Relaxed structures: amorphous Al37Hf36Si27 oxynitride with 10% N

A learned potential made each cell by melting and quenching, and DFT then relaxed it at 0 K.

A cell of the glass, with its volume free (Al14Hf13N6O58Si10), relaxed in r2SCAN+rVV10:
101
Lattice="10.5681 0 0 0 10.5681 0 0 0 10.5681" pbc="T T T"
Al 7.793 2.669 0.047
N 6.892 4.265 0.176
O 2.5 8.612 0.321
O 9.485 2.846 0.388
Al 5.81 0.397 0.455
Al 10.489 4.392 0.475
Hf 3.306 6.638 0.488
Al 4.751 3.208 0.73
O 1.252 3.234 0.803
Hf 0.212 1.424 1.041
O 1.492 5.75 1.02
O 4.033 10.531 0.993
O 6.982 1.562 1.186
Hf 6.491 7.969 1.47
O 4.521 7.831 1.671
Si 6.979 4.495 1.835
Al 2.315 4.165 1.909
O 6.289 9.929 1.943
O 3.435 2.752 1.973
O 10.485 8.06 2.038
O 9.418 10.515 2.005
O 9.971 4.924 2.137
O 1.607 10.54 2.248
O 3.611 5.478 2.284
O 5.652 3.622 2.37
N 6.768 6.03 2.547
O 8.064 3.481 2.563
Hf 3.278 9.353 2.553
Si 9.401 9.053 2.682
O 8.072 8.135 2.795
N 10.39 2.149 2.947
Hf 0.764 6.492 2.88
Si 9.63 3.611 3.097
Hf 6.869 1.214 3.232
O 2.338 7.731 3.299
O 1.494 4.532 3.494
Al 3.669 2.295 3.683
Hf 4.995 5.26 3.693
Hf 0.479 0.484 3.85
Al 7.955 6.615 3.929
O 5.031 1.237 3.958
O 9.742 6.561 4.261
O 4.261 9.351 4.291
O 9.649 9.514 4.268
O 2.339 1.418 4.362
O 3.798 3.849 4.582
O 7.291 2.451 4.731
O 9.459 3.977 4.681
O 7.079 10.391 4.733
Al 2.204 4.541 5.112
N 7.051 5.16 5.194
N 4.743 6.601 5.191
O 1.792 9.595 5.291
Si 7.978 3.76 5.364
O 7.374 7.609 5.356
Hf 3.11 7.997 5.383
O 1.66 6.305 5.471
O 0.27 1.163 5.757
Al 10.475 6.557 5.862
Hf 5.199 10.462 5.865
Al 2.022 0.665 5.958
Si 6.257 6.484 5.987
Hf 8.306 9.394 5.976
O 1.732 3.581 6.433
O 10.062 8.169 6.504
O 3.496 0.791 6.8
O 8.416 3.088 6.845
O 4.231 8.791 6.847
Al 9.766 1.868 6.942
O 9.964 5.51 7.128
O 6.592 9.457 7.078
O 8.789 0.406 7.235
O 5.74 1.391 7.303
O 6.232 6.745 7.601
Al 6.927 2.569 7.784
Si 1.751 3.268 8.019
O 6.088 4.044 8.032
Si 10.349 8.5 8.098
O 0.826 9.779 8.119
N 0.528 2.052 8.229
Al 4.269 1.437 8.395
O 3.137 2.745 8.588
Si 0.055 5.665 8.59
Hf 5.503 8.522 8.561
O 8.882 8.861 8.634
O 0.582 7.232 8.7
O 1.357 4.684 8.767
Si 0.6 0.567 8.98
Al 8.231 10.545 8.99
O 7.747 1.78 9.12
O 4.013 10.137 9.069
Hf 5.812 5.439 9.337
O 4.21 7.02 9.289
O 6.631 9.97 9.749
O 9.686 5.335 9.833
O 9.846 0.36 9.928
O 5.02 1.845 10.131
O 1.788 0.557 10.151
O 6.543 7.309 10.181
Si 3.03 10.042 10.356
O 4.223 4.759 10.511

A cell of the glass, with its volume free (Al14Hf13N6O58Si10), relaxed in r2SCAN+rVV10:
101
Lattice="10.5471 0 0 0 10.5471 0 0 0 10.5471" pbc="T T T"
O 3.126 2.785 0.111
Si 9.633 4.888 0.163
Si 6.118 0.021 0.559
Si 0.942 8.96 0.66
O 3.335 5.335 0.841
O 8.279 8.006 0.788
O 0.83 7.375 1.144
O 7.381 3.432 1.235
N 0.45 4.643 1.215
O 8.676 5.564 1.266
O 5.718 6.456 1.33
Al 4.779 7.986 1.544
Al 3.689 3.783 1.638
O 6.26 1.218 1.727
N 5.941 9.344 1.764
O 1.006 9.948 1.927
O 9.859 2.086 2.199
Hf 6.833 5.093 2.424
Al 0.672 3.264 2.511
O 2.444 3.095 2.612
O 3.401 8.046 2.587
Hf 7.842 8.544 2.643
Hf 7.867 2.089 2.688
O 5.083 3.938 2.728
Hf 10.151 6.161 2.838
O 8.44 10.529 2.757
Hf 10.389 0.288 3.206
O 3.787 0.73 3.326
O 8.181 6.529 3.335
O 9.81 8.39 3.379
Hf 5.552 0.059 3.532
O 7.934 3.863 3.754
O 0.073 4.331 3.849
Si 2.957 7.313 3.942
O 0.966 1.894 4.008
Al 2.755 1.902 4.047
O 3.606 5.869 3.984
O 1.334 6.775 4.113
O 6.607 8.769 4.174
O 6.198 5.758 4.295
O 6.725 1.526 4.397
O 9.249 1.597 4.943
Hf 4.725 4.549 4.946
Al 10.472 2.972 5.12
O 0.257 10.061 5.084
O 3.323 3.085 5.247
O 9.759 6.446 5.168
O 2.924 8.358 5.188
Al 9.841 8.469 5.161
Hf 7.843 5.388 5.398
O 5.154 9.978 5.528
Al 7.685 2.429 5.724
Si 0.797 6.506 5.704
O 2.557 0.805 5.804
Al 6.783 8.967 5.924
O 8.546 9.404 5.922
O 6.549 3.842 6.007
O 9.129 3.778 6.121
Al 9.531 0.345 6.314
O 0.568 7.98 6.382
Hf 1.935 9.61 6.385
O 4.18 5.709 6.523
O 7.058 7.278 6.508
O 0.808 2.835 6.696
Al 2.611 2.328 6.8
N 1.366 5.445 6.841
Si 4.852 10.452 7.026
O 8.197 1.271 7.143
O 4.728 1.484 7.267
Si 2.981 5.225 7.457
O 8.653 5.719 7.487
O 6.322 9.887 7.578
O 0.245 10.492 7.579
O 3.641 9.575 7.737
O 3.382 3.672 7.823
Hf 10.276 4.386 7.806
Si 7.688 6.932 7.999
Al 7.244 0.608 8.484
O 2.47 1.548 8.549
O 8.459 8.193 8.664
O 3.062 6.037 8.905
O 6.53 6.4 8.973
O 6.643 2.153 9.059
Hf 4.568 2.254 9.17
Al 0.679 0.026 9.273
O 1.19 3.91 9.257
O 10.299 5.883 9.544
O 8.863 3.874 9.633
Al 3.683 9.507 9.603
Si 1.775 2.467 9.745
N 1.927 9.359 9.913
N 4.802 0.36 10.045
O 5.459 4.064 10.021
Hf 4.895 6.041 10.006
Al 7.17 3.449 10.066
Si 8.509 8.979 10.106
N 7.542 10.352 10.104
O 0.571 1.522 10.203
O 10.089 9.472 10.302
O 4.32 8.009 10.356
Hf 1.621 5.856 10.492

A cell of the glass, with its volume free (Al14Hf13N6O58Si10), relaxed in r2SCAN+rVV10:
101
Lattice="10.5828 0 0 0 10.5828 0 0 0 10.5828" pbc="T T T"
O 8.432 0.432 0.048
O 9.479 4.012 0.02
O 4.403 4.434 0.1
Al 8.868 5.775 0.103
Hf 1.311 7.896 0.111
Hf 8.159 2.399 0.293
Al 10.291 0.137 0.499
O 7.255 4.932 0.534
Al 5.573 5.856 0.562
O 10.406 6.543 0.58
Hf 7.732 9.197 0.845
O 8.092 7.219 0.947
N 3.89 1.82 1.121
Hf 4.121 10.176 1.058
Hf 1.415 2.301 1.245
O 5.125 7.395 1.339
O 9.772 9.229 1.267
O 1.479 0.241 1.465
O 9.898 1.632 1.653
O 6.108 10.114 1.689
O 1.233 8.083 2.092
Si 7.41 4.697 2.168
O 7.57 3.062 2.251
Hf 9.68 7.463 2.325
O 5.91 5.182 2.493
O 8.757 5.389 2.73
N 3.643 9.12 2.721
Si 4.312 1.942 2.815
Si 4.534 7.666 2.85
N 0.936 3.133 3.049
O 8.113 8.819 2.95
O 3.925 3.49 3.178
Hf 1.734 9.722 3.211
O 5.802 1.581 3.44
Al 9.955 1.788 3.421
O 3.837 6.36 3.468
N 3.082 1.093 3.639
O 0.214 6.105 3.735
Hf 6.666 10.049 3.716
Al 10.365 4.371 3.912
Al 4.754 4.919 3.889
O 5.771 8.054 3.929
O 8.26 0.858 3.984
Al 7.377 2.493 4.032
O 0.277 0.482 4.195
O 0.012 8.517 4.228
O 9.134 3.14 4.279
Hf 2.434 3.037 4.614
O 6.367 4.007 4.696
Si 0.153 7.084 5
Al 3.695 0.284 5.188
O 2.604 9.421 5.342
O 5.278 10.189 5.268
O 3.662 4.488 5.352
Hf 9.514 9.998 5.36
O 0.942 4.269 5.454
O 7.669 9.281 5.498
O 9.518 6.87 5.957
O 1.514 6.976 5.958
Hf 5.875 8.235 6.002
O 3.291 1.767 6.13
O 7.271 2.303 6.237
Si 6.809 3.915 6.298
O 4.675 6.757 6.272
Si 1.844 8.587 6.557
O 8.168 4.625 6.653
Al 4.273 5.202 6.848
Al 1.379 5.294 6.823
N 0.374 9.369 6.757
O 9.329 0.756 6.985
O 7.2 7.179 7.228
O 5.605 4.197 7.295
Al 8.84 6.042 7.312
Si 8.025 1.579 7.51
O 1.152 2.316 7.721
O 5.132 9.195 7.717
Al 2.892 1.902 7.829
O 2.804 4.968 7.87
O 10.57 5.187 7.912
O 2.645 8.218 7.872
O 6.891 0.622 8.09
Hf 0.516 0.233 8.188
O 2.578 0.217 8.23
O 8.636 2.552 8.677
Al 3.595 9.408 8.759
Si 6.179 9.948 8.77
Si 7.019 7.211 8.866
Hf 0.021 3.448 9.013
O 8.457 6.331 9.047
O 3.858 2.609 9.057
N 7.18 8.796 9.433
O 5.767 6.423 9.464
Al 2.897 4.883 9.727
O 0.358 9.563 9.699
O 4.957 10.441 9.729
O 0.283 1.544 10.013
O 2.454 6.443 10.198
O 1.644 3.733 10.293
O 6.241 2.434 10.41
Si 4.676 2.765 10.445
O 3.007 9.08 10.402

A cell of the glass, with its volume free (Al13Hf13N7O55Si10), relaxed in r2SCAN+rVV10:
98
Lattice="10.4943 0 0 0 10.4943 0 0 0 10.4943" pbc="T T T"
Al 7.846 4.17 0.242
O 0.705 4.697 0.219
Hf 8.381 8.731 0.258
N 3.736 3.632 0.693
N 6.575 3.035 0.805
O 3.666 6.783 0.796
O 8.269 0.16 1.017
O 6.287 8.408 0.966
Al 9.771 1.076 1.225
Al 10.027 5.998 1.165
N 4.931 0.425 1.476
Si 5.214 3.858 1.484
O 8.527 5.123 1.623
Hf 6.795 1.301 1.856
O 9.258 7.71 1.89
O 0.406 10.447 1.924
N 5.563 5.528 1.978
Si 5.488 9.4 2.049
O 9.372 2.48 2.176
O 0.839 5.795 2.319
Al 4.098 6.678 2.51
O 2.095 1.807 2.755
O 4.44 8.411 2.823
Al 7.236 5.446 2.899
O 5.298 2.847 2.983
Si 1.323 0.419 3.136
O 6.669 9.752 3.086
O 7.52 3.818 3.586
O 2.593 10.047 3.641
O 7.757 1.337 3.657
Si 8.761 2.676 3.684
O 2.795 6.593 3.727
Al 9.149 7.64 3.66
Si 1.246 5.872 3.842
Hf 3.696 1.577 3.943
O 7.603 6.828 3.951
O 8.983 9.253 4.262
O 0.372 0.607 4.515
Si 5.985 3.561 4.542
O 10.449 6.678 4.527
O 4.893 0.126 4.639
Al 3.883 9.11 4.555
O 5.936 5.191 4.696
N 9.595 2.901 5.072
O 4.452 3.082 5.058
N 1.737 4.842 5.103
Hf 6.986 10.448 5.065
O 4.611 7.514 5.187
Al 6.33 6.897 5.321
Si 9.858 10.065 5.341
O 2.299 2.158 5.534
O 6.763 2.565 5.599
Al 3.299 6.311 5.571
Al 0.543 2.085 5.914
Al 3.033 3.736 5.853
O 6.874 8.562 5.906
O 8.706 0.369 6.127
O 0.315 9.007 6.061
O 3.051 9.383 6.107
O 1.955 7.06 6.486
O 8.773 5.197 6.617
Hf 0.375 5.436 6.632
Si 1.761 8.662 6.65
N 3.98 5.031 6.651
Hf 8.262 3.195 6.797
O 6.058 0.199 7.04
O 0.016 3.4 7.248
O 6.172 6.619 7.225
O 0.602 0.909 7.289
Si 5.269 5.206 7.649
O 6.623 4.31 7.753
O 10.039 6.937 7.772
Hf 6.12 8.777 7.841
O 7.767 1.928 8.274
O 1.638 8.921 8.27
O 1.628 4.888 8.365
Hf 8.213 5.99 8.425
Si 6.501 0.987 8.451
Hf 0.958 0.354 9.082
O 5.113 1.591 9.06
O 4.528 5.515 9.123
O 7.367 7.786 9.12
O 4.545 8.237 9.058
Al 0.238 7.735 9.173
Hf 0.38 3.389 9.254
O 8.945 4.188 9.308
O 6.893 10.103 9.261
O 2.073 2.13 9.403
Al 2.904 8.55 9.625
O 10.044 9.327 9.705
O 1.748 7.219 9.952
O 10.198 1.614 10.122
O 6.998 5.551 10.062
O 9.481 6.829 10.137
Hf 2.613 5.272 10.162
O 2.697 10.22 10.157
Hf 5.544 6.782 10.418
Hf 3.774 1.594 10.465

A cell of the glass, with its volume free (Al14Hf13N6O58Si10), relaxed in r2SCAN+rVV10:
101
Lattice="10.6902 0 0 0 10.6902 0 0 0 10.6902" pbc="T T T"
N 5.755 2.9 0.06
Si 9.097 10.606 0.081
N 8.551 3.561 0.17
N 0.108 5.667 0.27
O 0.493 3.096 0.359
Si 4.365 7.292 0.448
O 4.364 8.905 0.564
O 2.814 6.822 0.739
O 4.592 0.542 0.931
O 8.919 9.303 1.039
O 8.459 0.982 1.109
Si 0.303 4.395 1.355
O 1.64 9.276 1.434
Si 6.821 5.782 1.482
Al 5.192 2.097 1.569
N 8.205 6.648 1.715
O 5.349 6.683 1.747
O 3.723 3.002 1.84
Hf 8.388 2.855 2.013
O 1.744 4.695 2.09
Al 4.429 9.893 2.166
O 6.92 4.352 2.391
O 9.918 4.036 2.539
Hf 1.889 7.463 2.501
O 6.581 1.525 2.602
O 6.102 9.246 2.592
O 10.641 7.557 2.722
Hf 7.791 10.36 2.668
Si 2.516 3.421 2.821
O 1.438 2.253 3.001
N 3.558 8.582 3.277
O 4.126 0.49 3.472
O 9.397 0.933 3.512
Al 5.163 7.649 3.496
Hf 9.02 6.923 3.558
Al 0.444 1.338 4.06
O 5.438 3.385 4.073
O 6.98 6.059 4.072
Si 6.714 4.366 4.231
O 1.999 6.477 4.222
O 8.393 8.759 4.237
O 2.951 4.026 4.269
Hf 5.487 1.461 4.55
O 8.078 3.28 4.468
O 1.407 0.027 4.641
O 4.573 6.212 4.606
N 7.175 0.208 4.738
Si 3.099 5.528 4.894
Hf 3.117 9.883 4.929
O 9.576 5.666 5.007
O 5.967 8.232 5.036
Al 8.619 1.454 5.135
O 10.296 2.348 5.306
Si 7.215 9.279 5.294
Al 9.587 3.96 5.389
Al 6.129 6.472 5.773
O 6.534 4.712 5.912
O 4.687 0.099 6.009
O 5.968 2.221 6.433
O 2.784 5.365 6.488
O 2.564 8.851 6.53
O 7.649 6.945 6.776
O 8.317 1.208 6.875
O 7.224 9.393 6.926
O 9.552 4.377 7.094
Al 9.198 6.161 7.084
O 0.148 6.981 7.059
Al 6.184 3.715 7.278
O 5.149 6.677 7.265
Hf 6.165 0.467 7.404
Al 1.386 5.76 7.423
O 10.653 10.14 7.533
Hf 1.149 8.653 7.812
Al 9.554 0.712 7.994
O 4.723 4.16 8.122
Hf 6.443 7.912 8.312
Al 4.03 5.864 8.416
O 7.362 3.722 8.578
O 2.306 6.807 8.615
O 5.353 9.604 8.637
O 4.889 1.338 8.735
O 10.422 2.071 8.741
O 1.028 4.634 8.691
O 9.131 6.043 8.924
Hf 9.81 4.12 9.219
O 8.515 0.072 9.303
O 2.185 9.637 9.484
Hf 4.046 3.048 9.701
O 4.876 6.965 9.655
O 7.615 7.967 9.797
Hf 4.021 10.525 9.832
O 2.598 1.556 9.874
O 3.278 4.857 9.927
O 0.128 8.359 9.943
Al 0.879 1.771 10.036
Al 1.772 5.766 10.087
Si 7.028 3.808 10.183
O 6.633 5.358 10.622
O 0.121 0.195 10.665
Hf 9.216 7.196 10.677
Si 1.058 9.46 10.682
